Relaxed structures from a DFT study of an N vacancy near the interface of Si3N4 on Si(001)

They can include metastable forms and reference structures, such as a clean host or a free molecule. Learned potentials proposed many of the starting structures, and made any amorphous part.

A periodic cell (H36N143Si326, net moment 1 μB), relaxed in HSE06:
505
Lattice="11.5491 11.5491 0 -11.5491 11.5491 0 0.5542 0.4135 28.1478" pbc="T T T"
Si -4.985 8.941 0.029
Si 6.558 8.941 0.028
H -4.292 14.114 0.029
N 6.877 15.079 0.025
N -5.008 10.629 0.111
N 6.532 10.626 0.109
N -4.638 15.079 0.072
N -0.127 16.567 0.109
N -0.011 4.496 0.262
H 0.114 17.536 0.268
H 0.445 5.357 0.542
N 4.053 15.501 0.467
N -7.422 15.574 0.547
N -7.4 11.779 0.551
N 4.155 11.776 0.572
Si -1.844 12 0.801
Si 9.692 11.971 0.8
Si -1.609 4.398 1.007
Si -1.819 8.458 0.961
Si -1.614 16.11 0.979
Si -1.83 20.017 0.952
Si 2.494 15.043 1.144
Si -9.033 11.626 1.171
Si 2.547 11.565 1.245
Si 5.657 15.361 1.207
Si -5.83 15.372 1.272
Si 2.824 19.332 1.347
Si 2.585 3.909 1.381
Si 2.869 7.835 1.389
Si -5.919 11.414 1.395
Si 5.643 11.416 1.405
Si -6.329 7.844 1.558
Si 5.248 7.854 1.585
Si -1.591 13.918 2.218
Si -1.656 2.303 2.271
Si -1.72 6.336 2.314
Si 2.144 17.252 2.346
Si -1.756 17.947 2.374
Si -5.642 5.817 2.504
Si -1.911 10.196 2.484
Si 9.637 10.191 2.483
Si 2.229 5.913 2.574
Si -9.387 9.733 2.554
Si 2.181 9.716 2.62
Si -9.329 13.513 2.588
Si -5.556 13.459 2.589
Si 5.979 13.472 2.574
Si -5.614 17.39 2.56
Si 2.265 13.396 2.71
Si -5.826 9.693 2.929
Si 5.738 9.704 2.948
Si -3.63 6.047 3.741
Si -3.513 13.712 3.737
Si 0.202 17.625 3.703
Si 0.189 2.175 3.776
Si 0.177 6.099 3.756
Si 0.1 9.909 3.784
Si 0.195 13.719 3.79
Si 7.996 13.691 3.764
Si -3.631 17.626 3.803
Si 0.108 21.455 3.765
Si 3.985 17.345 3.883
Si 4.077 5.869 4.017
Si -3.719 9.862 3.955
Si 7.84 9.864 3.97
Si -7.453 13.522 4.004
Si 4.142 13.506 4.061
Si -7.712 9.774 4.204
Si 3.869 9.782 4.248
Si -3.618 4.09 5.116
Si 0.182 4.124 5.119
Si -3.613 15.637 5.125
Si 0.185 15.679 5.113
Si 0.181 19.498 5.142
Si 0.173 0.25 5.188
Si -3.679 7.888 5.223
Si 0.162 7.968 5.178
Si -3.647 11.829 5.236
Si 0.165 11.8 5.205
Si 7.876 7.912 5.267
Si 7.89 11.82 5.26
Si -7.497 15.491 5.313
Si 4.051 15.504 5.303
Si 3.953 19.281 5.301
Si 3.998 7.783 5.403
Si -7.557 11.716 5.466
Si 4.014 11.711 5.516
Si -1.723 4.075 6.522
Si -1.715 15.623 6.524
Si 2.065 4.049 6.569
Si -5.611 7.855 6.578
Si -1.746 7.885 6.571
Si 2.028 7.875 6.637
Si -1.737 11.746 6.614
Si 9.821 11.751 6.607
Si -5.523 15.589 6.57
Si 2.067 15.599 6.564
Si 6.023 15.602 6.562
Si -1.718 19.432 6.567
Si 2.033 19.414 6.611
Si 5.973 7.882 6.655
Si -9.534 11.77 6.686
Si -5.547 11.764 6.668
Si 2.015 11.773 6.698
Si 6.015 11.753 6.714
Si -1.733 2.169 7.925
Si -1.738 5.966 7.942
Si -1.734 13.717 7.927
Si -1.732 17.515 7.942
Si 2.042 2.169 7.989
Si 2.057 5.949 7.968
Si 5.973 5.944 7.97
Si -5.582 5.955 7.954
Si -9.475 9.785 7.973
Si -5.578 9.776 7.955
Si -1.746 9.79 7.968
Si 2.068 9.793 7.993
Si 5.988 9.789 8.019
Si 9.819 9.792 7.963
Si -5.567 13.708 7.987
Si 2.041 13.724 7.993
Si 5.983 13.722 7.99
Si 2.057 17.5 7.96
Si 0.162 5.946 9.341
Si -3.665 5.966 9.312
Si 4.012 5.969 9.292
Si -7.524 9.786 9.299
Si -3.674 9.761 9.339
Si 4.02 9.788 9.323
Si -7.538 13.716 9.297
Si -3.637 13.713 9.324
Si 4.011 13.72 9.3
Si 7.913 13.719 9.325
Si -3.657 17.509 9.32
Si 0.167 17.495 9.34
Si 4.011 17.521 9.285
Si 0.141 2.165 9.354
Si 0.166 9.762 9.365
Si 7.904 9.765 9.363
Si 0.14 13.714 9.356
Si 0.178 21.31 9.358
Si -7.529 11.744 10.593
Si -3.659 11.747 10.609
Si 0.167 11.74 10.636
Si 11.72 11.739 10.631
Si 4.018 11.75 10.604
Si 7.899 11.756 10.618
Si -3.669 4.085 10.719
Si 0.168 4.074 10.745
Si 4 4.081 10.685
Si -3.682 7.836 10.738
Si 7.875 7.831 10.746
Si 4.014 7.856 10.708
Si -3.667 15.627 10.722
Si 0.168 15.624 10.746
Si 4 15.635 10.683
Si 0.18 19.379 10.749
Si 4.016 19.409 10.697
Si 0.177 7.829 10.752
Si -5.6 11.782 11.925
Si 5.951 11.782 11.928
Si -1.752 11.681 11.971
Si 9.805 11.685 11.975
Si -9.441 11.762 11.956
Si 2.104 11.763 11.963
Si -5.634 15.643 12.047
Si 5.914 15.644 12.045
Si -1.752 4.085 12.092
Si 2.111 4.089 12.098
Si -5.632 7.838 12.1
Si -1.757 7.796 12.107
Si 2.118 7.837 12.127
Si 5.919 7.837 12.105
Si -1.751 15.629 12.095
Si 2.112 15.638 12.097
Si -1.751 19.341 12.111
Si 2.121 19.388 12.121
Si -5.571 9.878 13.276
Si 2.075 9.862 13.333
Si 5.977 9.877 13.281
Si -1.743 13.616 13.271
Si 9.809 13.621 13.269
Si -5.667 13.684 13.316
Si 5.881 13.684 13.315
Si 2.075 21.412 13.327
Si 2.148 2.11 13.352
Si -1.753 9.766 13.357
Si 9.794 9.766 13.356
Si 2.145 13.661 13.355
Si -1.749 5.929 13.593
Si 2.138 5.936 13.605
Si 5.881 5.919 13.564
Si -1.748 17.474 13.596
Si 2.14 17.487 13.601
Si 5.881 17.47 13.561
Si -3.696 13.576 14.53
Si 7.854 13.575 14.525
Si 0.18 2.029 14.591
Si -7.502 10.024 14.567
Si 4.047 10.02 14.575
Si 0.178 13.575 14.594
Si -3.686 9.743 14.678
Si 7.862 9.742 14.681
Si 0.159 9.78 14.715
Si 0.158 21.33 14.709
Si -7.524 13.746 14.791
Si 4.024 13.744 14.791
Si -3.738 5.85 14.92
Si -3.738 17.398 14.924
Si 0.209 5.928 14.986
Si 0.211 17.474 14.984
Si 4.024 5.925 15.116
Si 4.024 17.475 15.111
Si -3.7 11.725 15.921
Si 7.848 11.726 15.92
Si -7.434 8.221 15.966
Si 4.114 8.218 15.977
Si 0.095 11.726 16.02
Si 11.641 11.728 16.012
Si 0.169 3.793 16.095
Si -3.776 7.872 16.147
Si 7.767 7.87 16.15
Si -7.536 11.829 16.121
Si 4.011 11.829 16.125
Si -3.688 15.292 16.083
Si 0.168 15.339 16.097
Si 7.861 15.291 16.075
Si 0.288 7.981 16.247
Si 0.285 19.528 16.238
Si -7.554 15.356 16.573
Si 3.994 15.355 16.571
H -1.93 9.809 17.123
H 9.616 9.806 17.119
Si -1.755 3.15 17.274
Si -1.806 8.318 17.305
Si -1.863 12.229 17.279
Si 9.685 12.228 17.276
Si -1.754 14.699 17.281
Si -1.808 19.865 17.299
Si 2.354 8.677 17.402
Si -5.521 11.702 17.382
Si 6.027 11.703 17.382
Si -9.559 11.784 17.388
Si 1.992 11.783 17.4
Si 2.351 20.224 17.385
Si -5.648 8.529 17.456
Si 5.899 8.529 17.469
Si -5.384 14.765 17.649
Si 6.166 14.762 17.642
Si 1.811 3.308 17.726
Si 1.81 14.852 17.729
N -5.468 10.131 18.165
N 6.083 10.134 18.167
N -9.443 10.24 18.24
N 2.115 10.243 18.259
N -5.27 13.1 18.45
N 1.626 1.638 18.464
N 6.277 13.1 18.451
N 1.631 13.186 18.474
N 2.768 18.976 18.534
N 2.77 7.434 18.556
N -5.905 7.372 18.726
H -5.175 6.671 18.798
H 6.38 6.692 18.837
N 5.643 7.385 18.753
N -1.747 3.992 18.859
N 1.339 4.522 18.933
H 0.039 7.199 18.888
H -4.73 10.094 18.877
H 6.819 10.098 18.879
N -1.743 15.535 18.871
N -4.902 15.877 18.95
N 6.649 15.88 18.936
N 1.337 16.063 18.936
H 0.037 18.735 18.872
N 4.019 5.093 19.436
Si 4.173 6.828 19.423
N -0.403 9.881 19.428
Si -1.605 11.146 19.392
Si 9.936 11.139 19.387
N 4.017 16.639 19.424
Si 4.173 18.373 19.398
N -0.412 21.422 19.424
Si 1.356 7.335 19.544
Si 1.355 18.875 19.523
Si -1.71 8.709 19.615
Si -1.721 20.25 19.608
Si -3.323 4.064 19.662
Si -0.219 4.24 19.741
Si -3.322 15.605 19.67
Si 1.255 10.143 19.793
Si -0.216 15.785 19.755
Si 1.249 21.688 19.773
Si 0.787 1.357 20.029
Si 0.794 12.911 20.042
N -2.776 10.069 20.123
N 8.762 10.061 20.113
N -0.864 12.411 20.211
N 10.68 12.399 20.213
Si -5.129 13.236 20.209
Si 6.414 13.241 20.211
Si -6.181 15.844 20.197
Si 5.37 15.845 20.181
Si 2.469 4.89 20.259
Si 2.472 16.436 20.256
H -1.484 13.187 20.41
H 10.062 13.178 20.413
N 1.636 20.271 20.537
N 0.497 2.915 20.633
N 1.637 8.728 20.562
N -3.721 14.162 20.611
N 7.819 14.175 20.607
N -6.441 14.245 20.699
N 5.102 14.251 20.696
N 0.513 14.467 20.655
N 1.737 6.325 20.818
N -9.946 11.525 20.778
N 1.603 11.532 20.801
N 1.74 17.872 20.801
H -7.521 10.234 20.854
H 3.997 10.234 20.88
N -2.228 7.759 20.988
H -5.385 8.662 21.026
H 6.125 8.677 21.015
N -2.251 19.296 20.975
N -3.153 5.051 21.075
N -3.157 16.587 21.083
N -0.599 5.058 21.248
N 4.147 7.15 21.201
N 4.153 18.708 21.17
N -0.6 16.602 21.264
Si 2.571 7.706 21.543
N -5.549 12.101 21.489
N 5.99 12.113 21.499
Si 2.576 19.256 21.515
H -5.022 5.78 21.591
Si -3.171 9.212 21.601
Si 8.349 9.199 21.584
H -5.042 17.328 21.624
Si -1.944 6.145 21.679
N -4.898 9.217 21.727
N 6.623 9.226 21.711
N -5.778 16.638 21.679
N 5.784 16.647 21.652
Si -1.954 17.687 21.678
N 3.084 4.361 21.805
N 3.095 15.922 21.805
N -7.54 10.381 21.863
N 3.993 10.394 21.887
Si -0.302 3.484 22.02
Si -0.296 15.027 22.04
Si -3.241 15.127 21.99
Si 8.304 15.142 21.983
Si -6.659 13.322 22.145
Si 4.268 5.677 22.231
Si -8.886 11.449 22.198
Si 2.658 11.471 22.227
Si 4.885 13.34 22.151
Si 4.289 17.245 22.202
Si -5.831 10.563 22.277
Si 5.705 10.572 22.283
N -8.373 13.1 22.345
N -1.766 2.767 22.358
N 3.172 13.122 22.358
N -1.759 14.31 22.372
H 0.085 8.699 22.505
H 0.046 20.274 22.473
H 10.966 11.52 22.742
Si 2.508 3.084 22.821
H -0.517 11.569 22.809
Si 2.508 14.655 22.83
N -0.247 19.489 23.04
N -0.218 7.921 23.076
N 2.411 8.041 23.135
N 2.415 19.581 23.107
N 0.824 3.063 23.186
N -2.554 9.529 23.23
N 8.947 9.509 23.219
N 0.826 14.592 23.215
N -2.261 6.408 23.411
N -2.273 17.954 23.409
N -9.472 10.777 23.74
N -3.542 15.344 23.701
N 8.003 15.347 23.695
Si -1.715 8.068 23.832
N 2.098 10.832 23.798
N -0.648 11.528 23.817
N 10.855 11.475 23.753
N 8.213 12.476 23.842
N -6.091 13.553 23.795
N 5.439 13.571 23.811
Si -1.74 19.615 23.816
N 4.198 5.897 23.944
N -3.311 12.478 23.859
Si 9.101 13.944 23.877
Si -2.432 13.951 23.898
N 4.238 17.483 23.91
Si 1.1 18.951 23.926
Si 1.121 7.394 23.985
N -5.482 10.8 23.991
N 6.054 10.808 23.995
N 1.367 17.316 24.103
N 1.36 5.764 24.242
Si -2.305 11.069 24.183
Si 9.202 11.052 24.157
H 4.436 19.454 24.245
H 4.422 7.903 24.27
Si 2.665 9.242 24.311
Si 2.667 20.767 24.289
N 3.106 3.477 24.355
Si -4.948 12.406 24.432
Si 6.582 12.417 24.435
N 3.087 15.068 24.37
Si -3.132 5.305 24.478
Si -3.162 16.864 24.474
H 0.62 16.801 24.558
N -7.248 8.813 24.679
N 4.297 8.816 24.694
Si 2.845 16.742 24.743
Si 0.77 23.021 24.685
Si 0.423 2.697 24.788
Si 2.828 5.117 24.816
H 0.629 5.282 24.767
Si 0.81 11.542 24.773
Si 0.446 14.295 24.84
N -4.483 6.267 24.902
N -4.516 17.829 24.887
N -1.277 2.49 25.041
Si 5.491 5.602 25.021
Si 5.509 17.175 25.017
N -1.261 14.068 25.066
Si -7.051 14.315 25.05
Si 4.469 14.332 25.065
N 1.416 8.446 25.34
Si -5.986 9.754 25.277
Si 5.554 9.762 25.284
N 1.396 19.972 25.306
N 1.306 1.403 25.359
N 1.305 13.037 25.532
N -1.462 19.932 25.539
N -1.44 8.397 25.556
N 8.788 10.815 25.837
N -6.254 15.637 25.791
N 5.236 15.677 25.787
N 0.448 3.959 25.948
N -2.737 10.826 25.856
N 0.402 15.628 25.913
N -2.385 4.867 26.003
N -2.431 16.438 26.007
N 0.348 10.725 26.148
N 0.318 22.253 26.102
Si -1.21 3.677 26.249
N -4.971 12.54 26.174
N 6.572 12.544 26.178
Si -1.241 15.272 26.249
Si 0.102 20.578 26.238
N -4.555 8.821 26.285
N 6.967 8.82 26.287
Si 0.121 9.049 26.264
Si 8.81 9.206 26.342
N -7.619 13.259 26.286
N 3.93 13.271 26.313
Si 6.745 7.052 26.441
Si -2.721 9.216 26.356
Si -4.755 7.051 26.45
N -6.792 10.56 26.513
N 4.747 10.571 26.519
N 2.825 16.884 26.483
N 2.856 5.069 26.578
N 5.172 6.473 26.558
N 5.212 18.055 26.565
Si -9.288 13.262 26.773
Si 2.315 13.27 26.943
H -7.507 10.019 26.978
H 4.02 10.038 26.973
Si -3.55 11.927 27.028
Si 7.99 11.916 27.02
Si -6.511 12.166 26.984
Si 5.039 12.172 26.999
Si 4.501 4.982 27.096
Si 4.451 16.604 27.066
Si 1.43 16.121 27.162
Si 1.585 4.066 27.259
H -1.344 3.166 27.615
H -1.311 14.797 27.632
Si -2.927 5.059 27.669
N -3.719 6.563 27.689
Si -2.949 16.642 27.677
N -3.78 18.123 27.693
Si 0.447 11.087 27.825
Si 0.43 22.635 27.778
N -9.552 11.944 27.934
N 9.018 12.839 27.906
N -2.524 12.863 27.908
N 2.081 14.738 27.942
N 0.055 9.27 28.026
N 2.032 11.899 28.008
N 0.045 20.808 28.001
H -3.138 7.302 28.07
H 2.994 8.31 28.113
N -2.702 8.996 28.066
N 8.838 8.991 28.052
H 7.753 14.52 28.12
H -3.191 18.863 28.064
H 3.013 19.897 28.058
